Relaxed point defects in MnZnSnO4 (P4122)

Each is one defect in a periodic cell, named by the atoms that it adds and removes. Nearby atoms may have rearranged, and its site needn't be the most stable one. Unless it was free, the lattice is the bulk crystal's, which may come from another functional.

One O vacancy (Mn16O63Sn16Zn16), relaxed in r2SCAN+U:
111
Lattice="6.2229 6.2229 -8.7004 6.2229 -6.2229 -8.7004 -6.2229 -6.2229 -8.7004" pbc="T T T"
Mn 4.81 -6.237 -23.961
Zn 7.816 -4.621 -22.856
Sn 3.116 -7.709 -21.751
O 4.596 -6.286 -21.746
Zn 4.38 -4.614 -20.838
O 2.987 -7.852 -19.675
O 9.096 -1.743 -19.666
Sn 7.445 -3.319 -19.631
O 6.223 -1.62 -19.594
O 2.979 -4.579 -19.48
Zn 4.602 -1.584 -18.494
Zn 10.759 -1.627 -18.526
O 1.623 -9.47 -17.499
O 7.865 -3.269 -17.451
O 1.657 -3.25 -17.5
O 1.679 -6.163 -17.394
O 4.655 -6.119 -17.434
Mn 0.026 -4.827 -17.383
Sn 3.146 -4.746 -17.404
Mn 6.3 -4.796 -17.29
O 4.633 -3.255 -17.302
Zn 1.612 -7.825 -16.297
Zn 1.602 -1.599 -16.314
Zn 7.833 -1.622 -16.325
O 3.262 -4.591 -15.328
O -0.078 -10.82 -15.235
Sn -1.469 -9.326 -15.249
O -0.068 -7.852 -15.241
Mn -1.415 -6.217 -15.225
Mn 4.783 -6.229 -15.191
O -0.042 -4.589 -15.21
O 6.156 -4.599 -15.185
Sn -1.448 -3.113 -15.215
Sn 4.755 -3.105 -15.215
O -0.047 -1.628 -15.215
O 6.168 -1.638 -15.223
Mn 4.817 0.001 -15.23
O 3.253 -7.847 -15.112
O 3.248 -1.63 -15.123
O 9.489 -1.63 -15.116
Zn 7.807 1.6 -14.154
Zn 1.615 -4.637 -14.121
O -1.643 -9.194 -13.166
Mn 0.003 -7.604 -13.056
O -1.653 -6.28 -13.053
O -1.614 -2.97 -13.139
O 4.592 -2.979 -13.144
O 4.6 -0.07 -13.057
O 1.591 -9.197 -13.021
Sn 3.084 -7.743 -13.007
O 1.641 -6.285 -13.041
O 4.562 -6.313 -13.015
Sn 3.119 -1.468 -13.048
Mn 0.018 -1.4 -13.043
Mn 6.233 -1.405 -13.05
O 7.882 -0.054 -13.05
O 1.644 -0.045 -13.021
O 1.636 -2.97 -12.949
O 7.857 -2.976 -12.946
Zn -1.596 -4.63 -11.954
Zn 4.609 -4.637 -11.959
Zn 4.631 1.588 -11.952
O -3.272 -7.849 -10.981
O 2.98 -1.634 -10.972
O 0.064 -4.595 -10.878
O 6.279 -4.582 -10.884
Sn 1.47 -3.125 -10.88
Sn 7.694 -3.111 -10.87
O 0.099 -1.594 -10.86
O 6.291 -1.632 -10.87
Mn 7.638 -0.007 -10.865
O 6.303 1.624 -10.868
Sn 7.669 3.125 -10.866
O 6.253 4.586 -10.867
Mn 1.409 -6.298 -10.841
O -3.254 -4.595 -10.775
O 2.965 -4.606 -10.772
Mn 1.502 -0.001 -10.835
O 3.049 1.556 -10.762
Zn -1.577 -1.587 -9.786
Zn 4.63 -1.587 -9.781
O 1.626 -3.246 -8.804
O -4.594 -6.162 -8.698
O -1.647 -6.158 -8.701
O 1.625 -6.161 -8.675
O 4.568 -6.174 -8.728
Mn -0.008 -4.814 -8.707
Sn 3.101 -4.756 -8.702
Mn 6.209 -4.827 -8.714
Sn -3.119 -4.749 -8.701
O 1.652 0.071 -8.697
O 4.606 0.06 -8.684
Sn 3.147 1.504 -8.715
O 4.586 -3.251 -8.612
O -1.635 -3.238 -8.603
O 4.632 2.984 -8.587
Zn 1.592 -1.603 -7.615
O -2.976 -4.596 -6.633
O 3.249 -4.591 -6.625
O 3.267 1.633 -6.621
O -0.066 -4.582 -6.529
Sn -1.477 -3.107 -6.525
O -0.068 -1.628 -6.532
O 3.239 -1.633 -6.427
Zn 1.622 1.601 -5.435
O -1.625 -2.993 -4.452
Sn 3.093 -1.459 -4.356
O 1.616 -0.061 -4.357
Mn -0.019 -1.416 -4.346
O 1.632 -2.984 -4.245
Mn 1.385 -0.001 -2.174
